Relaxed surfaces of AgSr2Hg2V3O12 (I41/acd)

Miller indices refer to the conventional cell with roughly a = 13.2 Å, c = 13.1 Å. A slab's termination, or an adsorbate's site, needn't be the most stable one. Unless it was free, the lattice is the bulk crystal's, which may come from another functional.

A (101) slab (8 Ag, 16 Hg, 96 O, 16 Sr and 24 V atoms), relaxed in r2SCAN with the first 80 atoms held:
160
Lattice="11.3597 0 0 -3.7878 10.7096 0 0 0 33.2508" pbc="T T F"
O 2.424 4.932 12.338
O -0.431 5.719 12.39
Hg 1.896 2.675 12.509
Hg 7.576 2.675 12.509
Hg 0.002 8.03 12.509
Hg 5.682 8.03 12.509
O 0.435 10.342 12.629
O 1.368 0.419 12.68
O 4.582 6.178 13.381
O 5.624 3.449 13.506
O 8.712 4.49 13.49
O 7.705 7.37 13.53
O -0.139 3.161 13.59
V 2.875 5.999 13.628
O 2.025 7.476 13.591
Sr 10.374 0.697 13.72
V -0.944 4.683 13.669
Ag 2.842 10.038 13.669
O 8.046 1.467 14.48
O 3.093 2.6 14.542
O -1.098 8.201 14.549
O 5.249 9.289 14.451
Sr 2.885 0.057 14.828
V 4.769 2.722 14.828
Sr 6.671 5.412 14.828
V -2.804 8.077 14.828
O 5.213 1.1 15.114
O -3.256 9.727 15.107
O -0.559 5.364 15.205
O 2.493 5.393 15.176
Sr 0.991 7.331 15.936
V 8.49 2.029 16.028
Ag 0.95 3.344 15.987
V 4.736 8.699 15.987
O 10.167 1.72 16.065
O 5.169 3.77 16.15
O 8.173 7.039 16.126
O 3.032 8.951 16.066
O 5.121 7.029 16.166
O 8.09 3.698 16.275
O 2.039 1.177 17.027
O -0.056 9.457 16.976
Hg -1.89 5.352 17.147
Hg 3.79 5.352 17.147
Hg -3.784 10.707 17.147
Hg 1.896 10.707 17.147
O 7.635 1.247 17.318
O 5.541 9.528 17.266
O -0.511 7.006 18.019
O 2.458 3.676 18.128
O 2.41 6.934 18.144
O 4.547 1.754 18.228
O -0.594 3.665 18.167
O -2.587 8.985 18.229
V 2.844 2.005 18.306
Ag 6.63 7.36 18.306
V -0.911 8.675 18.266
Sr 6.588 3.374 18.358
O 5.086 5.312 19.118
O 8.138 5.341 19.089
O 10.836 0.977 19.187
O 2.366 9.604 19.179
V 10.384 2.628 19.466
Sr 0.908 5.293 19.466
V 2.81 7.982 19.466
Sr 4.694 10.647 19.466
O 8.677 2.503 19.745
O 2.331 1.415 19.842
O 4.487 8.105 19.752
O -0.467 9.238 19.813
Ag 4.737 0.666 20.625
V 8.523 6.021 20.625
Sr -2.795 10.008 20.574
O 5.555 3.228 20.703
V 4.704 4.706 20.666
O 7.718 7.543 20.704
O -0.125 3.334 20.764
O -1.133 6.215 20.804
O 1.955 7.256 20.788
O 2.997 4.526 20.913
O 7.698 4.339 7.689
O 5.551 6.583 7.742
Hg 3.884 5.368 7.865
Hg 9.426 5.366 7.882
O 7.279 1.612 8.317
O -0.332 6.419 8.287
Hg 11.005 0.13 8.421
O 2.369 4.167 8.399
O 8.083 7.601 8.454
Hg 5.529 0.655 8.581
O 5.257 3.53 8.729
O 5.903 9.18 8.731
V 6.904 3.324 8.806
O 9.978 1.974 8.855
V 6.465 7.505 8.863
Ag 2.406 2.124 8.998
O 2.961 9.113 9.043
Sr -0.965 8.516 9.088
O 1.405 0.035 9.748
O 0.262 10.64 9.773
Sr 8.363 0.024 10.137
Sr 0.962 5.335 10.063
O 3.361 6.547 10.117
O -1.498 4.347 10.285
V 10.315 2.754 10.373
V 2.768 8.11 10.367
O 7.181 3.71 10.45
O 6.335 6.845 10.481
O 0.642 2.792 10.599
O 1.034 7.882 10.565
Sr 4.795 4.667 11.149
V 4.611 0.665 11.339
O 6.286 0.892 11.326
Ag 8.443 5.982 11.334
V -2.836 10.114 11.341
O 3.89 2.198 11.422
O -2.043 8.621 11.369
O 6.841 9.914 11.51
O 9.446 1.806 11.578
O 3.698 8.911 11.617
O 6.204 10.069 21.573
O 6.918 0.188 21.68
Hg 5.664 7.945 21.692
Hg 7.403 2.512 21.817
Hg 1.962 2.569 21.801
Hg -0.087 8.085 21.847
O 8.016 4.976 21.9
O 5.169 5.824 21.936
O 0.69 0.8 22.717
O 9.385 1.897 22.722
Ag -1.109 4.359 22.712
V 10.36 0.506 22.876
O 0.77 9.903 22.929
O 3.885 2.125 23.028
Sr 2.753 5.928 23.085
O -2.083 8.813 23.084
V 2.495 10.013 23.062
O 3.208 8.414 23.214
O 1.201 3.903 23.465
O 0.434 6.646 23.519
Sr 6.741 5.43 23.92
O 6.607 2.998 23.973
V 4.82 2.901 24.26
Ag 5.034 8.533 24.268
O 6.681 0.119 24.442
O 4.443 4.57 24.409
O 6.153 10.64 24.39
O 6.98 7.766 24.481
Sr 2.784 0.415 24.617
V -2.711 8.241 24.561
O -1.112 3.284 25.017
O -1.906 6.675 25.004
Sr 8.39 1.711 25.097
V 0.558 3.591 25.055
V -0.097 6.643 25.144
O 4.495 2.036 25.615
O 1.374 2.328 25.699
O -2.425 9.4 25.672
O 0.4 7.996 25.835
O 0.699 5.22 25.875

A (110) slab (8 Ag, 16 Hg, 96 O, 16 Sr and 24 V atoms), relaxed in r2SCAN with the first 88 atoms held:
160
Lattice="11.3597 0 0 -3.7842 10.7109 0 0 0 33.9489" pbc="T T F"
Hg 0 0 12.337
Hg 5.68 0 12.337
O 7.445 4.142 12.276
Hg -1.892 5.355 12.337
Hg 3.788 5.355 12.337
O 5.811 6.569 12.276
O 1.765 4.142 12.398
O 0.131 6.569 12.398
O 6.977 1.727 13.288
O 10.028 1.688 13.299
O 3.227 9.023 13.299
O 6.279 8.984 13.288
Sr 2.798 2.038 13.445
Sr -0.903 8.673 13.445
V 6.594 3.371 13.537
O 4.887 3.674 13.505
O 8.368 7.037 13.505
V 6.661 7.34 13.537
O 4.3 0.072 14.206
O -2.405 10.639 14.206
O -1.459 4.303 14.399
O 3.355 6.408 14.399
Ag 8.52 0 14.656
V -0.946 2.678 14.656
Ag 0.948 5.355 14.656
V 2.842 8.033 14.656
O 0.757 2.736 14.913
O 1.138 7.975 14.913
O 7.046 3.954 15.106
O 6.209 6.756 15.106
V 4.7 0.693 15.774
O 3.845 2.201 15.806
O -1.95 8.51 15.806
V -2.804 10.018 15.774
Sr 4.692 4.716 15.867
Sr 8.563 5.995 15.867
O 6.377 0.88 16.024
O 9.609 1.985 16.013
O 3.647 8.726 16.013
O 6.878 9.831 16.024
O 2.364 4.989 16.913
O -0.469 5.722 16.913
O 1.423 0.366 17.036
Hg 1.894 2.678 16.974
Hg 7.574 2.678 16.974
Hg 0.002 8.033 16.974
Hg 5.682 8.033 16.974
O 0.472 10.345 17.036
O 5.539 3.371 17.936
O 8.771 4.476 17.925
O 4.485 6.235 17.925
O 7.717 7.34 17.936
Sr 10.455 0.64 18.082
O -0.057 3.154 18.143
O 1.953 7.556 18.143
Sr 2.8 10.071 18.082
V -0.912 4.663 18.174
V 2.808 6.048 18.174
O 8.102 1.401 18.843
O 5.154 9.31 18.843
O 3.031 2.62 19.036
O -1.135 8.091 19.036
Ag 2.84 0 19.293
V 4.734 2.678 19.293
Ag 6.628 5.355 19.293
V -2.838 8.033 19.293
O 5.247 1.052 19.55
O -3.351 9.658 19.55
O -0.512 5.283 19.743
O 2.408 5.428 19.743
O 10.26 1.681 20.444
V 8.553 1.985 20.412
V 4.702 8.726 20.412
O 2.995 9.03 20.444
Sr 0.989 3.317 20.504
Sr 0.906 7.393 20.504
O 8.171 3.628 20.661
O 5.119 3.668 20.65
O 8.136 7.043 20.65
O 5.084 7.083 20.661
Hg 0 0 21.612
Hg 5.68 0 21.612
O 2.023 1.214 21.551
Hg -1.892 5.355 21.612
Hg 3.788 5.355 21.612
O -0.127 9.497 21.551
O 7.703 1.214 21.673
O 5.553 9.497 21.673
Hg 7.393 6.391 7.245
O 1.996 10.438 7.839
O -0.027 0.725 7.964
O 4.945 10.536 7.988
Hg 0.226 9.736 8.394
O -1.563 8.928 8.622
Ag 1.769 1.453 8.745
O 3.856 1.68 8.682
O 3.523 8.279 8.682
V 3.406 9.931 8.691
V 6.495 10.532 8.837
Sr -1.19 5.164 8.993
Sr 3.087 5.814 8.956
O 5.496 6.251 9.33
O 7.066 8.905 9.341
O 8.104 4.308 9.395
O 1.347 3.989 9.538
O 0.604 6.804 9.558
Ag 6.178 4.44 9.755
V -2.613 8.482 9.91
O 6.254 2.309 9.955
V 4.551 2.271 10.092
O 4.181 3.995 10.278
O -2.4 6.89 10.283
O 3.452 10.364 10.317
O 10.028 0.49 10.35
Sr 4.885 8.281 10.957
Sr 8.463 2.256 11.078
V 0.881 3.451 11.091
O -0.841 3.805 11.086
O 2.755 6.937 11.146
V 1.037 7.304 11.12
O 1.175 1.79 11.285
O 0.723 8.963 11.295
O -2.312 9.344 11.32
O 4.103 1.348 11.446
O 2.211 6.703 22.503
O -0.42 3.988 22.629
O 2.615 3.607 22.654
O -0.717 7.145 22.664
O 4.647 1.581 22.803
V 2.929 1.949 22.829
Sr 6.571 7.611 22.871
V -1.012 8.807 22.858
O -2.733 9.161 22.863
Sr 6.777 2.926 22.991
O 5.344 5.008 23.632
O 8.136 5.845 23.599
O -0.508 1.535 23.666
O 2.289 9.351 23.671
V 2.659 7.627 23.857
V -0.721 3.126 24.039
O 4.362 7.665 23.994
Ag 4.286 9.796 24.194
O 2.496 1.448 24.391
O -0.545 9.345 24.411
O 7.388 0.895 24.619
O 8.958 3.549 24.608
O 6.212 9.663 24.554
Sr 4.979 0.459 24.992
Sr -3.082 10.519 24.955
V 8.387 5.176 25.112
Ag -0.123 6.809 25.204
O 5.415 2.923 25.266
O 0.329 3.573 25.327
V 5.298 4.575 25.258
O 1.964 7.035 25.267
Hg 2.118 4.38 25.555
O 6.837 5.181 25.96
O -1.919 6.08 25.985
O 3.888 5.083 26.11
Hg 9.285 1.036 26.703

A (101) slab (8 Ag, 16 Hg, 96 O, 16 Sr and 24 V atoms), relaxed in r2SCAN with the first 112 atoms held:
160
Lattice="11.3597 0 0 -3.7878 10.7096 0 0 0 36.4325" pbc="T T F"
O 4.582 6.178 12.212
O 5.624 3.449 12.338
O 8.712 4.49 12.322
O -0.139 3.161 12.422
O 7.705 7.37 12.361
O 2.025 7.476 12.423
V -0.944 4.683 12.5
V 2.875 5.999 12.46
Ag 2.842 10.038 12.5
Sr 10.374 0.697 12.552
O 8.046 1.467 13.312
O 5.249 9.289 13.283
O 3.093 2.6 13.373
O -1.098 8.201 13.381
Sr 2.885 0.057 13.66
V 4.769 2.722 13.66
Sr 6.671 5.412 13.66
V -2.804 8.077 13.66
O 5.213 1.1 13.946
O -3.256 9.727 13.939
O -0.559 5.364 14.036
O 2.493 5.393 14.007
Ag 0.95 3.344 14.819
Sr 0.991 7.331 14.768
V 4.736 8.699 14.819
O 10.167 1.72 14.897
V 8.49 2.029 14.86
O 3.032 8.951 14.898
O 5.169 3.77 14.982
O 5.121 7.029 14.998
O 8.173 7.039 14.958
O 8.09 3.698 15.107
O -0.056 9.457 15.807
O 2.039 1.177 15.859
Hg -1.89 5.352 15.979
Hg 3.79 5.352 15.979
Hg -3.784 10.707 15.979
Hg 1.896 10.707 15.979
O 7.635 1.247 16.15
O 5.541 9.528 16.098
O -0.511 7.006 16.85
O -0.594 3.665 16.999
O 2.458 3.676 16.959
O 2.41 6.934 16.976
O 4.547 1.754 17.06
V 2.844 2.005 17.138
Ag 6.63 7.36 17.138
V -0.911 8.675 17.097
O -2.587 8.985 17.06
Sr 6.588 3.374 17.189
O 5.086 5.312 17.95
O 8.138 5.341 17.921
O 10.836 0.977 18.019
O 2.366 9.604 18.011
V 10.384 2.628 18.297
Sr 0.908 5.293 18.297
V 2.81 7.982 18.297
Sr 4.694 10.647 18.297
O 8.677 2.503 18.576
O 4.487 8.105 18.584
O -0.467 9.238 18.645
O 2.331 1.415 18.674
Sr -2.795 10.008 19.406
Ag 4.737 0.666 19.457
O 5.555 3.228 19.535
V 4.704 4.706 19.498
V 8.523 6.021 19.457
O 7.718 7.543 19.535
O -0.125 3.334 19.596
O -1.133 6.215 19.635
O 1.955 7.256 19.619
O 2.997 4.526 19.745
O 6.211 10.285 20.445
O 7.144 0.363 20.497
Hg 1.898 2.674 20.616
Hg 7.577 2.674 20.616
Hg 0.004 8.029 20.616
Hg 5.684 8.029 20.616
O 8.011 4.986 20.736
O 5.156 5.773 20.788
O 0.798 0.822 21.488
O 3.92 2.014 21.637
O -1.948 8.802 21.613
O 1.14 9.843 21.597
V 10.451 0.642 21.735
O 9.6 2.12 21.698
O 3.649 8.515 21.697
Ag -0.942 4.682 21.776
Sr 2.802 6.05 21.827
V 2.844 10.037 21.776
O 1.464 3.933 22.559
O 0.474 6.82 22.588
O 6.88 7.953 22.649
O 6.478 2.845 22.656
Sr 2.887 0.056 22.935
V 4.771 2.721 22.935
Sr 6.673 5.411 22.935
V -2.803 8.076 22.935
O 4.319 4.371 23.214
O 9.001 6.454 23.222
O 7.017 0.008 23.312
O 10.069 0.037 23.283
Sr 8.567 1.975 24.043
V 0.951 3.343 24.095
V 0.918 7.383 24.135
Ag 4.737 8.698 24.095
O 4.389 1.683 24.234
O -0.752 3.595 24.173
O 2.595 7.073 24.172
O 1.337 1.673 24.273
O -2.403 9.124 24.257
O 0.518 9.052 24.382
O 10.118 1.647 7.618
O 3.725 8.864 7.722
Ag 2.692 1.392 8.607
O 4.672 0.177 8.653
O -1.19 4.182 8.681
O -2.552 10.551 8.656
Sr 8.739 0.023 8.838
O 3.904 6.319 8.81
V -0.735 2.595 8.88
V 3.344 7.904 9.003
O 1.069 2.807 9.054
Sr 0.905 5.324 9.249
O 1.589 7.693 9.234
O 6.851 1.395 10.013
O 4.144 2.429 10.001
V 5.12 0.971 10.05
Hg -0.005 8.43 10.196
V -2.828 10.111 10.238
O 9.818 1.849 10.257
Sr 4.844 4.666 10.26
O 4.106 8.758 10.327
O 6.844 9.836 10.423
O -1.918 8.72 10.659
O 2.513 4.891 11.123
Hg 7.88 2.829 11.261
O -0.342 5.659 11.293
Hg 1.876 2.763 11.361
Hg 5.834 8.02 11.439
O 0.904 10.683 11.363
O 1.376 0.595 11.465
Hg 0.117 0.294 25.209
O 7.823 4.245 25.158
Hg 5.747 0.071 25.307
O 1.733 4.253 25.27
Hg 3.74 5.304 25.309
Hg -1.774 5.405 25.31
O 5.633 7.026 25.312
O -0.069 6.682 25.438
O 7.033 1.79 26.035
O 5.204 3.998 26.249
Sr -1.21 8.634 26.23
O 6.587 9.688 26.27
V 6.798 3.461 26.417
O 8.195 7.365 26.519
V 6.567 7.919 26.493
O 7.353 3.769 27.968
O 5.914 7.65 28.009
Ag 6.57 5.682 28.29

A (100) slab (8 Ag, 16 Hg, 96 O, 16 Sr and 24 V atoms), relaxed in r2SCAN with the first 64 atoms held:
160
Lattice="13.116 0 0 0 13.1192 0 0 0 28.516" pbc="T T F"
O 7.273 2.159 11.932
O 5.843 4.401 11.932
O 12.401 8.719 11.932
O 0.715 10.96 11.932
Hg 0 0 12.561
Hg 6.558 0 12.561
V 3.279 1.64 12.561
Ag 9.837 1.64 12.561
Ag 3.279 4.92 12.561
V 9.837 4.92 12.561
Hg 0 6.56 12.561
Hg 6.558 6.56 12.561
V 3.279 8.199 12.561
Ag 9.837 8.199 12.561
Ag 3.279 11.479 12.561
V 9.837 11.479 12.561
O 12.401 2.159 13.19
O 0.715 4.401 13.19
O 7.273 8.719 13.19
O 5.843 10.96 13.19
O 2.138 0.609 13.339
O 10.978 5.95 13.339
O 4.42 7.169 13.339
O 8.696 12.51 13.339
O 4.057 2.671 13.702
O 9.059 3.889 13.702
O 2.501 9.23 13.702
O 10.615 10.449 13.702
Sr 6.558 3.28 14.128
Sr 0 9.839 14.128
V 0 3.28 14.258
V 6.558 9.839 14.258
O 6.063 0.738 14.708
O 7.053 5.822 14.708
O 0.495 7.297 14.708
O 12.621 12.382 14.708
O 10.466 1.121 15.125
O 2.65 5.439 15.125
O 9.208 7.68 15.125
O 3.908 11.998 15.125
O 1.132 2.542 15.345
O 11.984 4.017 15.345
O 5.426 9.102 15.345
O 7.69 10.577 15.345
Sr 1.712 0 15.84
V 4.976 0 15.84
Sr 8.27 0 15.84
V 11.534 0 15.84
Hg 3.279 3.28 15.84
Hg 9.837 3.28 15.84
V 1.582 6.56 15.84
Sr 4.846 6.56 15.84
V 8.14 6.56 15.84
Sr 11.404 6.56 15.84
Hg 3.279 9.839 15.84
Hg 9.837 9.839 15.84
O 7.69 2.542 16.335
O 5.426 4.017 16.335
O 11.984 9.102 16.335
O 1.132 10.577 16.335
O 3.908 1.121 16.555
O 9.208 5.439 16.555
O 2.65 7.68 16.555
O 10.466 11.998 16.555
O 0.579 1.776 7.141
O 12.537 4.783 7.141
V 0 3.28 7.847
O 7.378 0.632 8.127
O 5.738 5.928 8.127
O 11.939 7.36 8.08
O 1.177 12.318 8.08
V 1.381 0.755 8.475
V 11.735 5.805 8.475
O 3.024 1.243 8.582
O 10.092 5.317 8.582
O 3.745 7.741 8.673
O 9.371 11.937 8.673
O 11.88 2.766 8.856
O 1.236 3.794 8.856
Sr 5.156 0.142 9.124
Sr 7.96 6.417 9.124
Hg 9.639 3.237 9.333
Hg 3.477 3.322 9.333
V 4.785 6.573 9.303
Sr 1.612 6.793 9.322
O 8.304 8.713 9.278
O 4.812 10.965 9.278
Sr 11.504 12.886 9.322
V 8.331 13.106 9.303
Hg 10.079 9.523 9.382
Hg 3.037 10.156 9.382
O 1.217 9.198 9.804
O 11.899 10.48 9.804
O 9.518 1.17 9.948
O 5.439 2.486 9.856
O 7.678 4.074 9.856
O 3.598 5.39 9.948
O 0.519 0.963 9.957
O 12.598 5.596 9.957
O 5.943 7.235 10.452
O 7.173 12.444 10.452
Sr 6.558 9.839 10.633
V 0 9.839 10.844
V 6.558 3.28 10.853
Sr 0 3.28 11.012
O 2.466 2.661 11.487
O 10.65 3.899 11.487
O 4.091 9.2 11.527
O 9.025 10.479 11.527
O 4.374 0.565 11.779
O 8.742 5.994 11.779
O 2.044 7.187 11.779
O 11.072 12.492 11.779
O 12.578 0.74 16.95
O 0.538 5.82 16.95
O 7.127 7.396 16.968
O 5.989 12.283 16.968
V 6.558 3.28 17.398
V 0 9.839 17.442
Sr 0 3.28 17.523
Sr 6.558 9.839 17.498
O 10.273 2.324 18.185
O 2.843 4.236 18.185
O 8.359 0.305 18.398
O 4.757 6.255 18.398
O 5.847 2.191 18.523
O 7.269 4.369 18.523
O 0.665 8.729 18.534
O 12.451 10.949 18.534
Ag 3.081 8.284 18.823
O 9.086 9.367 18.844
O 4.03 10.311 18.844
Ag 10.035 11.395 18.823
Hg 6.207 0.067 19.068
Hg 6.909 6.492 19.068
O 1.056 1.844 19.206
O 12.06 4.716 19.206
V 9.488 1.313 19.261
V 3.628 5.247 19.261
Ag 2.725 0.784 19.618
Ag 10.391 5.776 19.618
Hg 12.524 0.864 19.657
Hg 0.592 5.695 19.657
O 6.194 8.579 19.708
O 6.922 11.1 19.708
O 10.669 0.177 20.049
O 2.447 6.383 20.049
O 8.8 6.971 20.221
O 4.316 12.707 20.221
O 8.645 2.17 20.436
O 4.471 4.39 20.436
V 9.293 8.649 20.355
V 3.823 11.029 20.355
Sr 0 9.839 20.543
Sr 6.558 3.28 20.568
V 6.558 9.839 20.729
O 10.856 8.863 20.891
O 2.26 10.816 20.891
O 8.087 9.394 21.514
O 5.029 10.285 21.514

A (001) slab (8 Ag, 16 Hg, 96 O, 16 Sr and 24 V atoms), relaxed in r2SCAN with the first 72 atoms held:
160
Lattice="13.116 0 0 0 13.116 0 0 0 29.55" pbc="T T F"
O 12.338 2.138 12.011
O 0.778 4.42 12.011
O 7.336 8.696 12.011
O 5.78 10.978 12.011
Hg 0 0 12.62
Hg 6.558 0 12.62
V 3.279 1.582 12.62
Sr 9.837 1.712 12.62
Sr 3.279 4.846 12.62
V 9.837 4.976 12.62
Hg 0 6.558 12.62
Hg 6.558 6.558 12.62
V 3.279 8.14 12.62
Sr 9.837 8.27 12.62
Sr 3.279 11.404 12.62
V 9.837 11.534 12.62
O 7.336 2.138 13.229
O 5.78 4.42 13.229
O 12.338 8.696 13.229
O 0.778 10.978 13.229
O 4.411 0.495 13.357
O 8.705 6.063 13.357
O 2.147 7.053 13.357
O 10.969 12.621 13.357
O 2.564 2.65 13.74
O 10.552 3.908 13.74
O 3.994 9.208 13.74
O 9.122 10.466 13.74
Ag 0 3.279 14.26
V 6.558 3.279 14.26
V 0 9.837 14.26
Ag 6.558 9.837 14.26
O 0.629 0.715 14.779
O 12.487 5.843 14.779
O 5.929 7.273 14.779
O 7.187 12.401 14.779
O 9.342 1.132 15.162
O 3.774 5.426 15.162
O 10.332 7.69 15.162
O 2.784 11.984 15.162
O 5.417 2.501 15.29
O 7.699 4.057 15.29
O 1.141 9.059 15.29
O 11.975 10.615 15.29
V 1.697 0 15.899
Sr 4.991 0 15.899
V 8.255 0 15.899
Sr 11.549 0 15.899
Hg 3.279 3.279 15.899
Hg 9.837 3.279 15.899
Sr 1.567 6.558 15.899
V 4.861 6.558 15.899
Sr 8.125 6.558 15.899
V 11.419 6.558 15.899
Hg 3.279 9.837 15.899
Hg 9.837 9.837 15.899
O 11.975 2.501 16.509
O 1.141 4.057 16.509
O 7.699 9.059 16.509
O 5.417 10.615 16.509
O 2.784 1.132 16.637
O 10.332 5.426 16.637
O 3.774 7.69 16.637
O 9.342 11.984 16.637
O 7.187 0.715 17.02
O 5.929 5.843 17.02
O 12.487 7.273 17.02
O 0.629 12.401 17.02
V 0 3.279 17.539
Ag 6.558 3.279 17.539
Ag 0 9.837 17.539
V 6.558 9.837 17.539
O 7.147 7.422 7.915
O 5.969 12.252 7.915
Ag 0 3.279 8.085
O 12.523 0.767 8.214
O 0.593 5.791 8.214
O 2.599 7.971 8.441
O 10.517 11.703 8.441
O 4.04 1.092 8.464
O 9.076 5.466 8.464
Hg 5.381 2.605 9.142
Hg 7.735 3.953 9.142
V 8.169 6.871 9.052
Hg 3.109 9.816 9.128
Hg 10.007 9.858 9.128
V 4.947 12.803 9.052
V 1.515 6.755 9.256
V 11.601 12.919 9.256
Sr 1.682 0.412 9.394
Sr 11.434 6.147 9.394
Sr 4.836 6.949 9.414
Sr 8.28 12.725 9.414
O 9.534 7.928 9.599
O 3.582 11.746 9.599
O 1.201 2.601 9.992
O 11.915 3.957 9.992
O 5.368 9.149 9.978
O 7.748 10.525 9.978
O 10.464 0.738 10.063
O 2.652 5.82 10.063
O 5.996 0.268 10.267
O 7.12 6.29 10.267
O 0.312 7.467 10.277
O 12.804 12.207 10.277
V 0 3.279 10.995
V 6.558 9.837 10.987
Ag 0 9.837 11.11
Ag 6.558 3.279 11.407
O 4.062 2.584 11.485
O 9.055 3.974 11.485
O 2.547 9.175 11.482
O 10.569 10.499 11.482
O 2.186 0.46 11.83
O 10.93 6.098 11.83
O 4.438 7.045 11.883
O 8.678 12.629 11.883
O 9.208 2.57 18.083
O 3.908 3.988 18.083
O 10.256 9.073 18.242
O 2.861 10.601 18.242
O 11.037 0.314 18.394
O 2.08 6.244 18.394
O 8.321 6.956 18.475
O 5.735 8.704 18.545
O 7.381 10.97 18.545
O 4.795 12.718 18.475
O 0.802 2.126 18.556
O 12.314 4.432 18.556
V 9.9 1.363 19.139
V 3.216 5.195 19.139
Hg 0.289 0.137 19.2
Hg 12.827 6.421 19.2
Hg 6.314 6.63 19.228
Hg 6.802 13.044 19.228
V 9.456 7.998 19.32
V 3.66 11.676 19.32
O 6.004 1.957 19.367
O 7.112 4.601 19.367
O 0.436 8.409 19.424
O 12.68 11.265 19.424
Sr 3.414 2.058 19.642
Sr 9.702 4.5 19.642
Sr 2.999 8.514 19.629
Sr 10.117 11.16 19.629
O 8.782 0.183 19.904
O 4.334 6.375 19.904
O 10.521 6.863 20.01
O 2.596 12.811 20.01
O 10.667 2.269 20.268
O 2.449 4.289 20.268
O 8.611 9.019 20.419
O 4.505 10.655 20.419
V 6.558 3.279 20.475
V 0 9.837 20.459
Ag 6.558 9.837 20.553
O 7.915 2.981 21.345
O 5.201 3.577 21.345
O 11.717 9.676 21.307
O 1.399 9.998 21.307

A (001) slab (8 Ag, 16 Hg, 96 O, 16 Sr and 24 V atoms), relaxed in r2SCAN with the first 72 atoms held:
160
Lattice="13.116 0 0 0 13.116 0 0 0 29.55" pbc="T T F"
O 12.338 2.138 12.011
O 0.778 4.42 12.011
O 7.336 8.696 12.011
O 5.78 10.978 12.011
Hg 0 0 12.62
Hg 6.558 0 12.62
V 3.279 1.582 12.62
Sr 9.837 1.712 12.62
Sr 3.279 4.846 12.62
V 9.837 4.976 12.62
Hg 0 6.558 12.62
Hg 6.558 6.558 12.62
V 3.279 8.14 12.62
Sr 9.837 8.27 12.62
Sr 3.279 11.404 12.62
V 9.837 11.534 12.62
O 7.336 2.138 13.229
O 5.78 4.42 13.229
O 12.338 8.696 13.229
O 0.778 10.978 13.229
O 4.411 0.495 13.357
O 8.705 6.063 13.357
O 2.147 7.053 13.357
O 10.969 12.621 13.357
O 2.564 2.65 13.74
O 10.552 3.908 13.74
O 3.994 9.208 13.74
O 9.122 10.466 13.74
Ag 0 3.279 14.26
V 6.558 3.279 14.26
V 0 9.837 14.26
Ag 6.558 9.837 14.26
O 0.629 0.715 14.779
O 12.487 5.843 14.779
O 5.929 7.273 14.779
O 7.187 12.401 14.779
O 9.342 1.132 15.162
O 3.774 5.426 15.162
O 10.332 7.69 15.162
O 2.784 11.984 15.162
O 5.417 2.501 15.29
O 7.699 4.057 15.29
O 1.141 9.059 15.29
O 11.975 10.615 15.29
V 1.697 0 15.899
Sr 4.991 0 15.899
V 8.255 0 15.899
Sr 11.549 0 15.899
Hg 3.279 3.279 15.899
Hg 9.837 3.279 15.899
Sr 1.567 6.558 15.899
V 4.861 6.558 15.899
Sr 8.125 6.558 15.899
V 11.419 6.558 15.899
Hg 3.279 9.837 15.899
Hg 9.837 9.837 15.899
O 11.975 2.501 16.509
O 1.141 4.057 16.509
O 7.699 9.059 16.509
O 5.417 10.615 16.509
O 2.784 1.132 16.637
O 10.332 5.426 16.637
O 3.774 7.69 16.637
O 9.342 11.984 16.637
O 7.187 0.715 17.02
O 5.929 5.843 17.02
O 12.487 7.273 17.02
O 0.629 12.401 17.02
V 0 3.279 17.539
Ag 6.558 3.279 17.539
Ag 0 9.837 17.539
V 6.558 9.837 17.539
O 7.148 7.423 7.916
O 5.968 12.251 7.916
Ag 0 3.279 8.084
O 12.523 0.768 8.214
O 0.593 5.79 8.214
O 2.599 7.97 8.442
O 10.517 11.704 8.442
O 4.04 1.092 8.463
O 9.076 5.466 8.463
Hg 5.381 2.605 9.143
Hg 7.735 3.953 9.143
V 8.17 6.871 9.052
Hg 3.109 9.816 9.128
Hg 10.007 9.858 9.128
V 4.946 12.803 9.052
V 1.515 6.754 9.256
V 11.601 12.92 9.256
Sr 1.682 0.411 9.394
Sr 11.434 6.147 9.394
Sr 4.836 6.949 9.415
Sr 8.28 12.725 9.415
O 9.535 7.928 9.599
O 3.581 11.746 9.599
O 1.201 2.601 9.992
O 11.915 3.957 9.992
O 5.368 9.149 9.978
O 7.748 10.525 9.978
O 10.464 0.739 10.064
O 2.652 5.819 10.064
O 5.996 0.268 10.267
O 7.12 6.29 10.267
O 0.312 7.467 10.278
O 12.804 12.207 10.278
V 0 3.279 10.995
V 6.558 9.837 10.987
Ag 0 9.837 11.108
Ag 6.558 3.279 11.408
O 4.06 2.584 11.485
O 9.056 3.974 11.485
O 2.547 9.175 11.482
O 10.57 10.499 11.482
O 2.185 0.46 11.83
O 10.931 6.098 11.83
O 4.438 7.045 11.882
O 8.678 12.629 11.882
O 9.188 2.576 18.026
O 3.928 3.982 18.026
O 10.279 9.105 18.189
O 2.837 10.569 18.189
O 11.035 0.349 18.415
O 2.081 6.209 18.415
O 0.787 2.113 18.547
O 12.329 4.445 18.547
O 8.4 6.93 18.463
O 5.75 8.689 18.536
O 7.366 10.985 18.536
O 4.716 12.745 18.463
V 9.869 1.406 19.129
V 3.247 5.152 19.129
Hg 0.232 0.116 19.206
Hg 12.884 6.442 19.206
Hg 6.378 6.571 19.245
Hg 6.738 13.103 19.245
V 9.508 8.019 19.282
V 3.608 11.655 19.282
Sr 3.307 1.949 19.404
Sr 9.809 4.609 19.404
O 0.505 8.439 19.39
O 12.611 11.235 19.39
O 5.85 2.008 19.456
O 7.266 4.55 19.456
Sr 3.086 8.473 19.532
Sr 10.03 11.201 19.532
O 8.753 0.226 19.867
O 4.363 6.332 19.867
O 10.618 6.917 19.963
O 2.498 12.757 19.963
O 10.603 2.358 20.24
O 2.513 4.2 20.24
O 8.65 9.028 20.37
V 0 9.837 20.445
O 4.466 10.646 20.37
V 6.558 3.279 20.541
Ag 6.558 9.837 20.543
O 11.741 9.609 21.308
O 1.375 10.065 21.308
O 7.798 2.736 21.457
O 5.318 3.822 21.457
